Relaxed structures: NiGa on CdSe(0001)

The contact is strained to fit the semiconductor's face, in one or more orientations, and the learned potential PET-MAD chose the terminations. DFT then relaxed each cell, with the semiconductor's middle held.

A periodic cell with two interfaces (Cd48Ga72Ni60Se56), relaxed in r2SCAN:
236
Lattice="-2.1731 11.2916 0 -8.6923 -7.5277 0 -0.9971 -3.1804 41.3507" pbc="T T T"
Se -8.692 -5.019 1.332
Se -6.519 -1.255 1.332
Se -2.173 -1.255 1.332
Se -8.692 2.509 1.332
Se -4.346 2.509 1.332
Se -6.519 6.273 1.332
Se -2.173 6.273 1.332
Cd -8.692 -7.528 2.212
Cd -6.519 -3.764 2.212
Cd -8.692 0 2.212
Cd -4.346 0 2.212
Cd -6.519 3.764 2.212
Cd -2.173 3.764 2.212
Cd -4.346 7.528 2.212
Se -8.692 -7.528 4.877
Se -6.519 -3.764 4.877
Se -8.692 0 4.877
Se -4.346 0 4.877
Se -6.519 3.764 4.877
Se -2.173 3.764 4.877
Se -4.346 7.528 4.877
Cd -8.692 -5.019 5.757
Cd -6.519 -1.255 5.757
Cd -2.173 -1.255 5.757
Cd -8.692 2.509 5.757
Cd -4.346 2.509 5.757
Cd -6.519 6.273 5.757
Cd -2.173 6.273 5.757
Se -8.697 -5.044 8.406
Se -6.567 -1.315 8.407
Se -2.187 -1.261 8.439
Se -8.62 2.451 8.427
Se -4.353 2.506 8.405
Se -6.462 6.218 8.41
Se -2.182 6.272 8.426
Cd -8.67 -7.577 9.214
Cd -6.459 -3.861 9.225
Cd -4.395 -0.022 9.201
Cd -2.209 3.777 9.285
Cd -8.67 -0.015 9.396
Cd -6.512 3.71 9.415
Cd -4.316 7.484 9.381
Se -5.32 0.467 11.726
Se -9.907 3.748 11.73
Se -2.848 -2.935 11.802
Se -1.699 3.116 11.826
Se -5.806 4.607 11.844
Se -6.809 -3.474 11.851
Se -9.53 -0.638 11.864
Ga -8.98 -7.016 13.721
Ga -4.22 -0.288 13.728
Ga -8.803 2.679 13.746
Ga -7.387 -4.786 13.837
Ga -5.757 -2.529 13.838
Ga -1.816 -1.852 13.753
Ga -8.121 -1.044 13.834
Ga -6.57 1.298 13.762
Ga -2.695 2.065 13.775
Ga -7.235 5.024 13.832
Ga -9.867 -3.168 13.894
Ga -10.518 0.359 13.893
Ga -4.849 3.649 13.895
Ga -5.496 7.138 13.898
Ni -2.245 0.109 15.005
Ni -10.763 2.367 15.236
Ni -7.017 -6.706 15.258
Ni -9.349 -5.18 15.284
Ni -5.394 -4.39 15.328
Ni -7.795 -2.916 15.337
Ni -3.822 -2.131 15.271
Ni -6.18 -0.611 15.262
Ni -8.507 0.845 15.324
Ni -4.612 1.632 15.255
Ni -6.863 3.15 15.319
Ni -2.981 3.864 15.443
Ni -3.69 7.653 15.447
Ni -10.049 -1.393 15.464
Ni -5.31 5.383 15.484
Ga -9.003 -7.065 16.845
Ga -4.19 -0.24 16.811
Ga -2.603 1.912 16.835
Ga -7.39 -4.799 16.878
Ga -9.693 -3.32 16.916
Ga -5.812 -2.503 16.866
Ga -1.894 -1.692 16.86
Ga -8.099 -1.002 16.911
Ga -10.403 0.521 16.924
Ga -6.533 1.244 16.861
Ga -8.832 2.739 16.873
Ga -4.952 3.457 16.924
Ga -7.266 4.984 16.917
Ga -3.328 5.758 16.877
Ga -5.66 7.313 16.934
Ni -7.023 -6.697 18.413
Ni -9.387 -5.181 18.422
Ni -5.453 -4.386 18.413
Ni -7.748 -2.887 18.436
Ni -3.869 -2.075 18.401
Ni -10.055 -1.406 18.405
Ni -6.158 -0.603 18.409
Ni -4.577 1.584 18.419
Ni -10.781 2.378 18.425
Ni -2.977 3.846 18.368
Ni -5.278 5.358 18.407
Ni -3.673 7.642 18.406
Ni -2.297 0.133 18.512
Ni -8.443 0.868 18.491
Ni -6.87 3.079 18.484
Ga -8.97 -7.039 19.916
Ga -7.392 -4.773 19.928
Ga -3.489 -4.034 19.914
Ga -1.903 -1.78 19.916
Ga -7.237 4.993 19.95
Ga -9.727 -3.262 19.987
Ga -5.799 -2.499 19.96
Ga -8.104 -1.033 20.022
Ga -4.239 -0.263 20.032
Ga -10.427 0.475 19.975
Ga -2.639 2.028 19.992
Ga -8.826 2.745 20.022
Ga -4.916 3.497 20.012
Ga -3.321 5.723 19.976
Ga -6.509 1.226 20.069
Ni -9.322 -5.195 21.42
Ni -5.431 -4.415 21.433
Ni -3.745 7.665 21.422
Ni -7.05 -6.602 21.487
Ni -3.821 -2.206 21.504
Ni -2.207 0.091 21.455
Ni -10.856 2.416 21.463
Ni -7.708 -2.939 21.567
Ni -10.054 -1.37 21.584
Ni -6.158 -0.73 21.646
Ni -8.496 0.841 21.559
Ni -4.543 1.627 21.585
Ni -6.853 3.196 21.61
Ni -3.009 3.846 21.625
Ni -5.324 5.409 21.563
Ga -9.63 -3.336 22.971
Ga -4.088 -0.332 23.041
Ga -10.53 0.584 22.996
Ga -6.519 1.226 22.996
Ga -8.95 2.822 23
Ga -3.405 5.816 22.994
Ga -8.985 -7.015 23.132
Ga -5.749 -2.656 23.095
Ga -1.899 -1.77 23.13
Ga -2.533 1.908 23.051
Ga -7.299 5.103 23.089
Ga -7.402 -4.766 23.195
Ga -3.467 -4.065 23.187
Ga -8.093 -1.108 23.267
Ga -4.933 3.564 23.262
Ni -10.236 -1.309 24.4
Ni -5.986 -0.654 24.431
Ni -7.063 3.074 24.413
Ni -2.748 3.844 24.429
Ni -8.615 0.952 24.463
Ni -4.489 1.503 24.563
Ni -8.659 -8.867 24.796
Ni -7.053 -6.602 24.845
Ni -3.834 -2.232 24.812
Ni -2.236 0.117 24.848
Ni -3.699 7.7 24.833
Ni -9.345 -5.229 24.887
Ni -5.43 -4.406 24.862
Ga -9.248 -3.006 25.652
Ga -3.704 5.519 25.722
Ga -6.301 -2.454 25.842
Ga -6.562 1.191 25.82
Ni -4.925 3.523 25.808
Ga -6.778 4.92 25.815
Ni -8.106 -0.947 25.966
Ga -10.321 0.361 26.1
Ga -2.767 2.206 26.13
Ga -8.75 2.753 26.149
Ga -4.307 -0.316 26.199
Ga -7.371 -4.749 26.317
Ga -3.487 -4.083 26.316
Ga -1.892 -1.767 26.279
Ga -9.019 -7.033 26.354
Se -9.284 -0.782 28.106
Se -9.604 -8.135 28.511
Se -7.71 3.006 28.491
Se -3.129 2.991 28.491
Se -5.11 -0.611 28.589
Se -5.191 7.025 28.698
Se -7.438 -4.514 28.783
Cd -5.415 4.418 29.055
Cd -9.695 -3.139 29.375
Cd -5.224 -3.167 29.545
Cd -7.419 0.53 29.461
Cd -2.99 0.588 29.669
Cd -7.478 -7.024 29.76
Se -5.35 4.355 31.845
Se -3.181 8.082 31.776
Se -9.719 -3.112 32.022
Se -7.527 0.573 32.082
Se -5.327 -3.191 32.167
Se -7.543 -6.968 32.322
Se -3.116 0.594 32.252
Cd -7.571 -4.375 32.94
Cd -3.032 -4.436 32.899
Cd -5.348 -0.664 32.944
Cd -9.832 -0.568 32.928
Cd -7.415 3.109 32.93
Cd -3.218 3.174 32.919
Cd -9.704 -8.446 32.963
Se -9.689 -8.199 35.594
Se -7.516 -4.435 35.594
Se -3.17 -4.435 35.594
Se -9.689 -0.671 35.594
Se -5.343 -0.671 35.594
Se -7.516 3.093 35.594
Se -3.17 3.093 35.594
Cd -7.516 -6.944 36.474
Cd -9.689 -3.18 36.474
Cd -5.343 -3.18 36.474
Cd -7.516 0.583 36.474
Cd -3.17 0.583 36.474
Cd -5.343 4.347 36.474
Cd -3.17 8.111 36.474
Se -7.516 -6.944 39.139
Se -9.689 -3.18 39.139
Se -5.343 -3.18 39.139
Se -7.516 0.583 39.139
Se -3.17 0.583 39.139
Se -5.343 4.347 39.139
Se -3.17 8.111 39.139
Cd -9.689 -8.199 40.018
Cd -7.516 -4.435 40.018
Cd -3.17 -4.435 40.018
Cd -9.689 -0.671 40.018
Cd -5.343 -0.671 40.018
Cd -7.516 3.093 40.018
Cd -3.17 3.093 40.018

A periodic cell with two interfaces (Cd42Ga60Ni54Se48), relaxed in r2SCAN:
204
Lattice="-8.6923 0 0 2.1731 -11.2916 0 0.6686 4.8102 41.6219" pbc="T T T"
Se -6.519 -8.782 1.332
Se -2.173 -8.782 1.332
Se -4.346 -5.019 1.332
Se 0 -5.019 1.332
Se -6.519 -1.255 1.332
Se -2.173 -1.255 1.332
Cd -4.346 -7.528 2.212
Cd 0 -7.528 2.212
Cd -6.519 -3.764 2.212
Cd -2.173 -3.764 2.212
Cd -4.346 0 2.212
Cd 0 0 2.212
Se -4.346 -7.528 4.877
Se 0 -7.528 4.877
Se -6.519 -3.764 4.877
Se -2.173 -3.764 4.877
Se -4.346 0 4.877
Se 0 0 4.877
Cd -6.519 -8.782 5.757
Cd -2.173 -8.782 5.757
Cd -4.346 -5.019 5.757
Cd 0 -5.019 5.757
Cd -6.519 -1.255 5.757
Cd -2.173 -1.255 5.757
Se -6.574 -8.803 8.413
Se -2.132 -8.748 8.407
Se -4.45 -5.071 8.448
Se -0.059 -4.915 8.403
Se -2.299 -1.262 8.404
Se -6.59 -1.118 8.42
Cd 0.004 -7.403 9.243
Cd -6.593 -3.651 9.217
Cd -4.387 -7.603 9.291
Cd -2.302 -3.727 9.298
Cd -0.18 -0.004 9.335
Cd -4.442 0.075 9.406
Se -3.709 -8.586 11.736
Se -2.141 -4.723 11.759
Se -6.022 -3.179 11.782
Se -3.278 -0.177 11.822
Se 0.476 -7.747 11.858
Se 0.251 -0.242 11.986
Ga -3.801 -7.251 13.732
Ga -6.673 -4.479 13.721
Ga -3.639 -4.373 13.68
Ga -6.441 -1.585 13.747
Ga -6.726 -7.267 13.8
Ga -0.938 -7.287 13.815
Ga -0.745 -4.38 13.797
Ga -3.484 -1.583 13.824
Ga -6.217 1.243 13.809
Ga -0.625 -1.617 13.91
Ga -3.306 1.178 13.879
Ga -0.408 1.2 13.907
Ni -5.142 -5.789 14.957
Ni -5.409 -8.698 15.239
Ni -2.451 -8.647 15.247
Ni 0.554 -5.864 15.207
Ni -2.291 -5.843 15.203
Ni -5.008 -3.027 15.186
Ni -2.176 -3.03 15.221
Ni 0.846 -2.982 15.233
Ni -4.96 -0.256 15.206
Ni 0.399 -8.696 15.329
Ni -7.719 -0.217 15.397
Ni -1.903 -0.169 15.366
Ga -3.888 -7.232 16.649
Ga -6.506 -4.466 16.647
Ga -0.94 -7.232 16.734
Ga 1.961 -7.229 16.689
Ga -3.683 -4.459 16.666
Ga -0.785 -4.431 16.691
Ga -6.354 -1.661 16.747
Ga -3.506 -1.591 16.704
Ga -6.181 1.235 16.729
Ga -3.347 1.19 16.746
Ga -0.582 -1.632 16.76
Ga -0.389 1.213 16.797
Ni -5.369 -8.636 18.143
Ni -2.498 -8.628 18.114
Ni -2.353 -5.849 18.146
Ni 0.624 -5.817 18.125
Ni 0.79 -3.062 18.113
Ni -2.173 -3.045 18.12
Ni 0.406 -8.651 18.175
Ni -5.19 -5.835 18.186
Ni -4.992 -3.054 18.162
Ni -7.689 -0.214 18.186
Ni -4.87 -0.221 18.171
Ni -1.969 -0.208 18.17
Ga -3.836 -7.264 19.643
Ga -0.963 -7.253 19.627
Ga 1.949 -7.262 19.62
Ga -6.56 -4.421 19.627
Ga -0.776 -4.423 19.6
Ga -3.494 -1.628 19.644
Ga -0.578 -1.622 19.609
Ga -6.194 1.208 19.644
Ga -3.327 1.229 19.622
Ga -0.399 1.202 19.634
Ga -3.66 -4.424 19.665
Ga -6.367 -1.617 19.653
Ni 0.585 -5.837 21.048
Ni -1.968 -0.211 21.037
Ni -5.385 -8.689 21.089
Ni -2.502 -8.702 21.13
Ni 0.407 -8.68 21.094
Ni -5.228 -5.853 21.083
Ni -2.28 -5.831 21.101
Ni -5.052 -3.002 21.147
Ni -2.086 -3.001 21.124
Ni 0.776 -2.998 21.085
Ni -7.749 -0.207 21.127
Ni -4.81 -0.191 21.14
Ga -3.852 -7.252 22.514
Ga -0.933 -7.263 22.545
Ga 1.924 -7.26 22.527
Ga -6.582 -4.441 22.536
Ga -3.671 -4.42 22.53
Ga -0.725 -4.435 22.541
Ga -6.382 -1.565 22.603
Ga -3.472 -1.623 22.577
Ga -0.598 -1.585 22.557
Ga -6.209 1.167 22.579
Ga -3.266 1.218 22.565
Ga -0.431 1.2 22.565
Ni -2.306 -5.814 23.9
Ni -7.557 2.606 23.92
Ni -5.239 -5.87 23.993
Ni -5.039 -3.049 23.969
Ni -2.071 -3.019 24.009
Ni 0.772 -2.981 23.977
Ni -4.739 -0.158 24.038
Ni -1.966 -0.216 24.026
Ni -4.683 2.601 23.969
Ni -1.761 2.648 24.029
Ni 0.632 -5.86 24.072
Ni 0.844 -0.215 24.094
Ga -3.905 -7.239 25.393
Ga -1.086 -7.141 25.441
Ga -3.654 -4.563 25.443
Ga -0.658 -4.461 25.431
Ga -6.575 -4.431 25.447
Ga 2.039 -7.257 25.476
Ga -6.374 -1.63 25.463
Ga -3.438 -1.633 25.508
Ga -6.272 1.276 25.497
Ga -0.617 -1.642 25.637
Ga -3.217 1.201 25.57
Ga -0.441 1.263 25.555
Ni -5.023 -3.118 26.634
Ni -4.72 2.682 26.644
Ni -1.785 2.862 26.634
Ni -2.126 -3.229 26.655
Ni -4.826 -0.175 26.696
Ni 0.957 -0.199 26.679
Se -3.514 -7.802 28.646
Se -5.812 -3.933 28.683
Se 0.681 -7.729 28.795
Se -1.529 -3.874 28.785
Se -3.859 -0.225 28.838
Se 0.642 -0.151 28.929
Cd -5.728 -6.503 29.442
Cd -1.49 -6.417 29.643
Cd 0.71 -2.702 29.639
Cd -1.646 1.029 29.601
Cd -3.715 -2.704 29.769
Cd -5.898 1.121 29.841
Se -5.834 -6.48 32.175
Se -1.481 -6.465 32.313
Se 0.687 -2.729 32.319
Se -1.532 1.049 32.301
Se -3.681 -2.718 32.412
Se -5.884 1.083 32.468
Cd -5.857 -4.018 33.199
Cd -1.481 -3.966 33.205
Cd -3.682 -0.187 33.213
Cd 0.616 -0.222 33.201
Cd -5.859 3.634 33.203
Cd -1.464 3.562 33.178
Se -5.851 -3.972 35.865
Se -1.504 -3.972 35.865
Se -3.677 -0.208 35.865
Se 0.669 -0.208 35.865
Se -5.851 3.556 35.865
Se -1.504 3.556 35.865
Cd -5.851 -6.481 36.745
Cd -1.504 -6.481 36.745
Cd -3.677 -2.718 36.745
Cd 0.669 -2.718 36.745
Cd -5.851 1.046 36.745
Cd -1.504 1.046 36.745
Se -5.851 -6.481 39.41
Se -1.504 -6.481 39.41
Se -3.677 -2.718 39.41
Se 0.669 -2.718 39.41
Se -5.851 1.046 39.41
Se -1.504 1.046 39.41
Cd -5.851 -3.972 40.29
Cd -1.504 -3.972 40.29
Cd -3.677 -0.208 40.29
Cd 0.669 -0.208 40.29
Cd -5.851 3.556 40.29
Cd -1.504 3.556 40.29
